Relaxed surfaces of Y9Co8Al5Ga2 (Pm)

Miller indices refer to the conventional cell with roughly a = 7.4 Å, b = 4.5 Å, c = 13.6 Å, beta = 90.2°. A slab's termination, or an adsorbate's site, needn't be the most stable one. Unless it was free, the lattice is the bulk crystal's, which may come from another functional.

A (102) slab (15 Al, 24 Co, 6 Ga and 27 Y atoms, net moment 2.2 μB), relaxed in r2SCAN with the first 24 atoms held:
72
Lattice="4.5455 0 0 0 20.0552 0 0 0 28.7023" pbc="T T F"
Y 0 7.929 12.637
Y 0 17.758 12.661
Y 0 1.24 12.758
Al 0 11.171 12.837
Y 2.273 3.43 12.983
Y 2.273 13.221 12.977
Co 2.273 6.192 13.251
Co 2.273 16.108 13.308
Ga 0 5.14 13.841
Co 2.273 10.559 13.936
Co 2.273 0.479 14.037
Al 0 15.083 14.063
Al 2.273 18.191 14.723
Al 2.273 8.187 14.775
Co 0 12.747 14.754
Co 0 2.879 14.863
Co 0 7.202 15.196
Co 0 17.182 15.427
Y 0 10.102 15.684
Y 0 0.045 15.845
Ga 2.273 2.138 15.846
Al 2.273 12.167 15.837
Y 2.273 5.262 15.857
Y 2.273 15.43 16.065
Y 0 11.772 7.538
Y 0 15.251 7.569
Y 0 2.544 7.866
Al 0 5.653 7.976
Y 2.273 7.832 7.958
Y 2.273 17.849 8.096
Co 2.273 0.717 8.522
Co 2.273 10.567 8.627
Co 2.273 5.014 8.942
Ga 0 19.657 8.908
Co 2.273 15.155 9.054
Al 0 9.487 9.16
Al 2.273 12.781 9.552
Co 0 17.232 9.65
Co 0 7.212 9.777
Al 2.273 2.691 9.932
Co 0 1.693 10.223
Co 0 11.697 10.344
Y 0 4.605 10.774
Al 2.273 6.671 10.815
Y 0 14.608 10.818
Ga 2.273 16.679 10.894
Y 2.273 19.758 10.947
Y 2.273 9.986 11.123
Y 0 13.373 17.631
Y 0 3.178 17.702
Y 0 6.73 17.8
Y 2.273 8.942 17.887
Al 0 16.615 17.892
Y 2.273 18.672 17.909
Co 2.273 1.464 18.314
Co 2.273 11.639 18.255
Ga 0 10.571 18.805
Al 0 0.423 18.973
Co 2.273 15.935 18.953
Co 2.273 5.796 19.069
Al 2.273 13.609 19.75
Al 2.273 3.492 19.837
Co 0 18.194 19.816
Co 0 8.419 19.961
Co 0 12.538 20.209
Co 0 2.454 20.311
Ga 2.273 7.62 20.616
Y 0 15.448 20.737
Al 2.273 17.595 20.697
Y 2.273 10.701 20.837
Y 2.273 0.627 20.936
Y 0 5.439 20.859

A (10-2) slab (15 Al, 24 Co, 6 Ga and 27 Y atoms, net moment 2.5 μB), relaxed in r2SCAN with the first 24 atoms held:
72
Lattice="4.5455 0 0 0 20.0321 0 0 0 28.9177" pbc="T T F"
Y 0 14.92 12.643
Y 0 5.061 12.686
Al 0 11.686 12.802
Y 2.273 19.897 12.844
Ga 0 1.883 12.906
Y 2.273 9.661 12.964
Co 2.273 16.681 13.24
Co 2.273 6.76 13.301
Co 2.273 12.345 13.892
Co 2.273 2.375 14.008
Al 0 7.799 14.011
Y 0 17.884 14.115
Al 2.273 4.72 14.729
Ga 2.273 14.727 14.727
Co 0 0.346 14.836
Co 0 10.136 14.768
Co 0 5.745 15.405
Y 0 12.838 15.594
Co 0 15.639 15.554
Y 0 2.828 15.794
Al 2.273 10.745 15.837
Al 2.273 0.675 15.855
Y 2.273 7.472 16.04
Y 2.273 17.46 16.275
Y 0 0.073 7.811
Y 0 10.314 7.807
Y 2.273 5.46 7.882
Y 2.273 14.985 7.929
Al 0 17.064 7.945
Ga 0 7.376 8.017
Co 2.273 1.898 8.375
Co 2.273 12.102 8.463
Y 0 3.234 8.8
Co 2.273 17.743 8.832
Al 0 13.144 8.937
Co 2.273 7.921 8.964
Ga 2.273 0.016 9.808
Co 0 5.729 9.78
Co 0 15.452 9.754
Al 2.273 10.154 9.853
Co 0 11.151 10.406
Co 0 1.047 10.532
Y 0 18.219 10.68
Al 2.273 6.199 10.835
Al 2.273 16.142 10.789
Y 0 8.308 10.876
Y 2.273 12.94 11.033
Y 2.273 2.889 11.149
Y 0 9.594 17.576
Y 2.273 14.375 17.718
Y 0 19.61 17.695
Al 0 6.214 17.843
Y 2.273 4.143 17.871
Ga 0 16.416 17.891
Co 2.273 1.284 18.307
Co 2.273 11.284 18.402
Al 0 2.349 18.924
Co 2.273 6.8 18.876
Co 2.273 16.85 19.081
Ga 2.273 9.079 19.484
Y 0 12.634 19.593
Co 0 4.642 19.766
Al 2.273 19.268 19.755
Co 0 15.115 19.881
Co 0 10.136 20.236
Co 0 0.334 20.282
Al 2.273 5.22 20.67
Y 0 7.482 20.682
Al 2.273 14.913 20.678
Y 0 17.411 20.783
Y 2.273 2.123 20.905
Y 2.273 10.938 21.564

A (001) slab (5 Al, 8 Co, 2 Ga and 9 Y atoms, net moment 0.2 μB), relaxed in r2SCAN with the first 9 atoms held:
24
Lattice="4.5455 0 0 0 7.4034 0 0 0 28.39" pbc="T T F"
Co 0 4.757 12.393
Al 0 2.286 12.799
Y 2.273 0.178 13.251
Y 2.273 3.891 14.045
Al 0 5.972 14.528
Co 0 1.025 14.883
Co 2.273 6.26 15.753
Al 2.273 1.326 16.074
Y 0 3.441 16.564
Y 0 6.045 7.57
Co 0 0.877 8.436
Co 2.273 6.424 9.158
Ga 2.273 1.382 9.441
Y 0 3.391 9.911
Y 0 7.138 10.8
Al 2.273 5.039 11.189
Co 2.273 2.587 11.567
Y 0 7.136 17.335
Al 2.273 5.038 17.868
Co 2.273 2.523 18.26
Co 0 4.721 19.091
Ga 0 2.182 19.399
Y 2.273 0.16 19.771
Y 2.273 3.847 20.582

A (10-1) slab (10 Al, 16 Co, 4 Ga and 18 Y atoms, net moment 0.3 μB), relaxed in r2SCAN with the first 18 atoms held:
48
Lattice="4.5455 0 0 0 15.3976 0 0 0 28.2541" pbc="T T F"
Co 2.273 4.333 11.811
Co 0 7.975 12.039
Y 2.273 9.814 12.08
Y 0 12.206 12.946
Co 2.273 14.065 12.94
Co 0 2.683 13.251
Y 0 0.089 13.378
Y 0 5.341 13.353
Al 2.273 3.325 14.109
Al 0 9.198 14.146
Y 2.273 7.335 14.956
Co 2.273 10.175 14.963
Ga 2.273 12.699 14.98
Co 0 13.83 15.468
Y 2.273 0.389 15.559
Y 0 2.894 16.184
Co 2.273 4.7 16.215
Y 0 11.194 16.413
Al 0 12.862 7.731
Y 2.273 10.805 8.476
Co 2.273 13.6 8.522
Ga 2.273 0.717 8.63
Y 2.273 3.695 8.941
Co 0 1.847 9.314
Y 0 6.433 9.757
Co 2.273 8.245 9.882
Al 0 9.44 10.045
Co 0 11.866 9.974
Y 0 14.699 9.996
Al 2.273 12.788 10.822
Ga 0 3.586 10.956
Y 2.273 1.601 11.53
Al 2.273 6.767 11.791
Al 0 5.919 16.486
Co 0 8.368 16.549
Al 2.273 9.306 17.291
Ga 0 15.301 17.432
Y 2.273 13.296 17.96
Al 2.273 3.22 18.237
Co 2.273 0.724 18.38
Co 0 4.435 18.421
Y 2.273 6.302 18.453
Co 2.273 10.804 19.246
Y 0 9.099 19.309
Y 0 1.816 19.806
Co 0 14.693 19.763
Y 0 12.393 20.458
Al 2.273 14.902 20.516
